Relaxed structures from a DFT study of one Sr atom on free-standing pristine monolayer 1T-HfSe2

They can include metastable forms and reference structures, such as a clean host or a free molecule. Learned potentials proposed many of the starting structures, and made any amorphous part.

A slab (Hf16Se32Sr), relaxed in r2SCAN+rVV10:
49
Lattice="15.019 0 0 -7.5095 13.0068 0 0 0 17" pbc="T T F"
Se 0.954 2.714 6.049
Se 4.726 2.731 6.046
Se 8.412 2.73 6.046
Se 12.185 2.715 6.049
Se 6.569 5.923 6.046
Se 4.697 9.199 6.049
Se 8.441 9.198 6.048
Se -4.684 12.479 6.049
Se 2.803 12.48 6.049
Se -0.94 5.959 6.066
Se 2.822 5.958 6.082
Se 10.315 5.958 6.082
Se -2.822 9.216 6.067
Se 0.941 9.217 6.066
Se -0.941 12.476 6.082
Se 6.569 12.467 6.096
Hf -0.94 1.693 7.54
Hf -6.519 11.348 7.537
Hf 4.635 11.352 7.538
Hf 2.898 1.675 7.578
Hf 10.237 1.676 7.578
Hf -2.826 4.894 7.625
Hf 0.945 4.897 7.627
Hf 6.567 8.03 7.577
Hf -4.684 8.116 7.628
Hf -0.942 8.13 7.618
Hf 2.803 8.117 7.626
Hf -2.8 11.383 7.627
Hf 0.916 11.38 7.626
Hf 6.569 1.626 7.66
Hf 4.688 4.878 7.657
Hf 8.449 4.88 7.658
Se 4.681 0.543 9.201
Se 8.458 0.543 9.2
Se 0.979 0.566 9.171
Se 12.16 0.567 9.171
Se -0.941 3.778 9.176
Se 2.811 3.785 9.199
Se 6.569 3.795 9.204
Se 10.329 3.785 9.199
Se -2.817 7.046 9.2
Se 0.938 7.046 9.2
Se 4.699 7.055 9.199
Se 8.44 7.054 9.2
Se -4.71 10.306 9.176
Se -0.94 10.298 9.199
Se 2.829 10.307 9.176
Se 6.569 10.251 9.169
Sr 6.57 12.466 10.954

A slab (Hf16Se32Sr), relaxed in r2SCAN+rVV10:
49
Lattice="15.019 0 0 -7.5095 13.0068 0 0 0 17" pbc="T T F"
Se 0.93 2.694 6.042
Se 6.58 5.916 6.039
Se -0.955 5.956 6.042
Se -2.838 9.219 6.042
Se 0.934 9.226 6.049
Se 4.699 9.221 6.043
Se 8.443 9.176 6.009
Se -4.67 12.485 5.992
Se 2.779 12.503 6.037
Se 6.533 12.486 6.007
Se 4.738 2.723 6.053
Se 8.44 2.71 6.086
Se 12.151 2.722 6.053
Se 10.305 5.916 6.053
Se 2.821 5.956 6.052
Se -0.91 12.505 6.052
Hf -6.572 11.381 7.387
Hf 2.877 1.676 7.546
Hf -2.739 11.414 7.546
Hf 14.013 1.678 7.557
Hf -2.813 4.879 7.634
Hf 0.937 4.887 7.59
Hf 4.683 4.883 7.629
Hf 6.56 8.044 7.553
Hf 10.337 8.048 7.555
Hf -0.933 8.126 7.592
Hf 2.815 8.133 7.588
Hf 0.94 11.373 7.627
Hf 4.615 11.421 7.554
Hf 6.595 1.642 7.671
Hf 10.301 1.639 7.67
Hf 8.449 4.853 7.669
Se 0.939 0.547 9.113
Se -4.69 10.297 9.112
Se 6.568 10.299 9.117
Se 4.665 0.526 9.175
Se 8.448 0.529 9.216
Se 12.229 0.529 9.182
Se -0.929 3.783 9.168
Se 2.81 3.78 9.173
Se 6.559 3.8 9.216
Se 10.339 3.802 9.229
Se 0.94 7.047 9.163
Se -2.822 7.061 9.166
Se 4.7 7.059 9.166
Se 8.449 7.076 9.18
Se -0.953 10.301 9.171
Se 2.828 10.297 9.166
Sr -6.567 11.381 11.008

A slab (Hf16Se32Sr), relaxed in r2SCAN+rVV10:
49
Lattice="15.019 0 0 -7.5095 13.0068 0 0 0 17" pbc="T T F"
Se 0.881 2.737 6.049
Se 8.443 2.752 6.047
Se 12.128 2.753 6.046
Se 10.286 5.945 6.045
Se -2.862 9.218 6.048
Se 8.413 9.221 6.05
Se -0.967 12.503 6.048
Se 6.519 12.502 6.047
Se 4.669 2.736 6.05
Se -0.988 5.981 6.083
Se 2.776 5.981 6.065
Se 6.54 5.979 6.081
Se 0.893 9.239 6.068
Se 4.656 9.238 6.064
Se -4.736 12.49 6.095
Se 2.774 12.498 6.083
Hf 2.774 1.715 7.54
Hf -2.802 11.373 7.533
Hf 8.351 11.372 7.539
Hf 6.618 1.697 7.577
Hf 13.956 1.698 7.576
Hf 0.889 4.919 7.627
Hf 4.661 4.917 7.625
Hf -0.966 8.139 7.629
Hf 6.52 8.138 7.625
Hf 10.287 8.052 7.576
Hf 2.779 8.15 7.617
Hf 0.917 11.399 7.628
Hf 4.634 11.403 7.625
Hf 10.288 1.646 7.659
Hf 8.406 4.902 7.659
Hf 12.167 4.9 7.659
Se 0.855 0.59 9.172
Se 4.694 0.587 9.17
Se 8.397 0.567 9.199
Se 12.173 0.566 9.2
Se -0.975 3.808 9.2
Se 2.777 3.802 9.176
Se 6.527 3.807 9.2
Se 10.286 3.816 9.203
Se -2.864 7.077 9.199
Se 0.899 7.069 9.201
Se 4.654 7.069 9.199
Se 8.415 7.077 9.199
Se -4.733 10.274 9.169
Se -0.997 10.331 9.176
Se 2.776 10.321 9.2
Se 6.544 10.327 9.175
Sr -4.732 12.486 10.955
